Relaxed structures from a DFT study of a free-standing (111) film of 5 cation layers cut from polar orthorhombic (Pca21) Hf0.5Zr0.5O2; polar axis c, Hf and Zr in alternate planes, with 4 × (O added as a peroxide) on each face per 45 Å² cell

They can include metastable forms, forms that only their symmetry keeps from distorting, and reference structures, such as a clean host or a free molecule. Many lattices were held, and may come from another functional. Learned potentials proposed many of the starting structures, and made any amorphous part.

A film (10 Hf, 48 O and 10 Zr atoms), relaxed in r2SCAN+rVV10:
68
Lattice="7.1419 0 0 3.5415 6.3552 0 0 0 28.9" pbc="T T F"
O 2.752 3.065 6.982
O 5.554 0.046 7.05
O 8.373 5.142 7.102
O 3.699 1.98 7.212
O 5.921 6.056 7.227
O 4.495 6.345 7.179
O 7.107 2.508 8.125
Zr 3.11 4.959 8.114
O 4.97 3.83 8.235
Zr 1.909 1.528 8.257
Hf 5.318 1.589 8.568
Hf 7.006 4.591 8.619
O 3.732 0.238 9.209
O 9.032 3.821 9.327
O 4.941 4.76 9.388
O 6.461 0.167 9.556
O 4.653 2.225 10.346
O 1.634 1.417 10.353
O 7.076 4.486 10.708
Zr 3.488 0.48 11.287
Hf 8.797 3.356 11.408
Hf 7.17 0.274 11.538
Zr 5.285 3.722 11.545
O 3.325 4.547 11.548
O 6.979 2.275 12.087
O 5.425 5.804 12.138
O 5.198 0.16 12.206
O 2.945 2.103 12.507
O 8.214 4.084 13.3
O 5.149 3.495 13.514
O 7.225 0.246 13.739
O 3.395 0.164 14.294
Zr 7.063 2.491 14.308
Zr 8.917 5.713 14.337
Hf 3.573 2.26 14.521
Hf 5.25 5.428 14.458
O 3.357 4.31 15.034
O 5.41 1.451 15.099
O 1.641 2.124 15.201
O 6.532 4.123 15.513
O 4.757 6.088 16.288
O 8.692 5.573 16.424
O 3.601 2.194 16.702
O 6.966 2.138 17.181
Zr 3.454 4.487 17.157
Hf 5.233 1.072 17.386
Zr 1.755 1.369 17.416
Hf 7.072 4.31 17.535
O 9.043 3.55 18.14
O 5.105 4.072 18.072
O 6.885 6.302 18.164
O 10.294 6.201 18.396
O 4.688 1.723 19.277
O 7.034 3.566 19.448
O 1.593 1.356 19.586
O 8.734 5.662 20.285
Hf 3.707 6.21 20.325
Hf 8.762 3.401 20.434
O 5.644 5.286 20.444
Zr 3.424 0.525 20.482
Zr 5.37 3.151 20.521
O 3.529 4.155 20.519
O 6.541 1.477 21.336
O 8.164 5.171 21.561
O 2.731 2.072 21.749
O 5.3 5.954 21.724
O 7.157 2.716 21.82
O 4.182 1.922 21.918

A film (10 Hf, 48 O and 10 Zr atoms), relaxed in r2SCAN+rVV10:
68
Lattice="7.1419 0 0 3.5415 6.3552 0 0 0 29.6" pbc="T T F"
O 4.938 0.486 7.021
O 3.036 3.058 7.251
O 5.469 5.251 7.432
O 7.387 2.967 7.645
O 1.146 0.108 7.766
O 8.714 5.608 7.811
O 3.959 2.724 8.344
Zr 3.603 4.817 8.581
Zr 1.929 1.896 8.744
Hf 5.239 1.094 8.93
O 6.92 2.439 8.952
Hf 7.029 4.645 8.992
O 3.388 0.306 9.422
O 9.05 3.829 9.567
O 5.136 4.56 9.847
O 10.114 6.351 9.946
O 4.714 2.034 10.733
O 1.643 1.523 10.784
O 7.232 4.604 11.1
Zr 3.485 0.506 11.724
Hf 8.827 3.403 11.834
Zr 5.366 3.687 11.796
Hf 7.216 0.26 11.934
O 3.369 4.504 11.905
O 6.986 2.289 12.423
O 5.441 5.787 12.529
O 5.231 0.125 12.586
O 2.928 2.082 12.931
O 8.209 4.068 13.698
O 5.184 3.468 13.831
O 7.255 0.287 14.091
O 3.414 0.15 14.692
Zr 7.058 2.489 14.651
Zr 8.96 5.708 14.699
Hf 5.251 5.401 14.828
Hf 3.616 2.276 14.918
O 3.387 4.312 15.319
O 5.439 1.413 15.513
O 1.648 2.138 15.587
O 6.455 4.087 15.909
O 8.793 5.403 16.74
O 4.574 6.086 16.65
O 3.678 2.416 17.078
Zr 3.459 4.514 17.537
Hf 5.234 1.002 17.736
Zr 1.838 1.403 17.718
O 6.938 2.192 17.728
O 3.356 0.024 17.828
Hf 7.143 4.336 17.878
O 8.965 3.483 18.62
O 5.17 4.157 18.636
O 10.031 6.108 18.823
O 4.606 1.653 19.611
O 1.856 0.856 19.716
O 7.169 4.75 19.975
Zr 5.283 3.378 20.61
O 3.441 4.266 20.68
Hf 3.848 6.294 20.677
O 7.138 2.137 20.756
Hf 8.674 3.653 20.826
Zr 3.563 0.439 21.016
O 5.538 0.01 21.501
O 5.518 5.412 21.681
O 2.644 2.114 21.925
O 6.924 2.943 21.979
O 4.099 2.183 22.138
O 8.382 5.283 22.192
O 4.54 6.072 22.579

A film (10 Hf, 48 O and 10 Zr atoms), relaxed in r2SCAN+rVV10:
68
Lattice="7.1419 0 0 3.5415 6.3552 0 0 0 29.4" pbc="T T F"
O 4.923 0.503 7.013
O 3.022 3.076 7.243
O 5.45 5.268 7.424
O 7.371 2.985 7.635
O 1.128 0.125 7.762
O 8.699 5.625 7.803
O 3.945 2.741 8.337
Zr 3.586 4.834 8.577
Zr 1.914 1.913 8.735
Hf 5.226 1.112 8.922
O 6.905 2.455 8.942
Hf 7.013 4.66 8.983
O 3.372 0.323 9.412
O 9.034 3.846 9.558
O 5.121 4.577 9.841
O 6.552 0.011 9.945
O 4.698 2.051 10.724
O 1.624 1.54 10.775
O 7.218 4.621 11.091
Zr 3.469 0.52 11.703
Hf 8.81 3.418 11.831
Zr 5.349 3.705 11.79
Hf 7.194 0.275 11.937
O 3.352 4.519 11.897
O 6.969 2.306 12.423
O 5.429 5.805 12.523
O 5.205 0.147 12.59
O 2.905 2.088 12.923
O 8.197 4.091 13.693
O 5.153 3.49 13.824
O 7.237 0.285 14.087
O 3.39 0.167 14.719
Zr 7.045 2.505 14.653
Zr 8.935 5.731 14.709
Hf 5.235 5.411 14.821
Hf 3.596 2.285 14.905
O 3.357 4.322 15.344
O 5.428 1.437 15.484
O 1.628 2.157 15.59
O 6.45 4.099 15.903
O 4.589 6.104 16.636
O 8.75 5.485 16.766
O 3.667 2.351 17.059
Zr 3.436 4.506 17.522
Zr 1.816 1.382 17.724
O 6.916 2.18 17.724
Hf 5.211 1.032 17.757
Hf 7.117 4.32 17.897
O 6.863 6.35 18.1
O 8.991 3.476 18.495
O 5.114 4.193 18.568
O 10.091 6.142 18.849
O 4.608 1.65 19.623
O 1.741 1.198 19.832
O 7.153 4.325 19.99
Zr 5.224 3.481 20.61
Hf 0.16 0.003 20.713
Hf 8.729 3.216 20.713
O 3.313 4.274 20.688
O 6.642 1.946 20.966
Zr 3.727 0.41 21.071
O 5.467 5.607 21.514
O 9.136 6.204 21.848
O 7.656 1.921 22.027
O 2.834 1.989 22.092
O 8.258 5.063 22.068
O 4.292 2.084 22.165
O 5.576 4.447 22.387
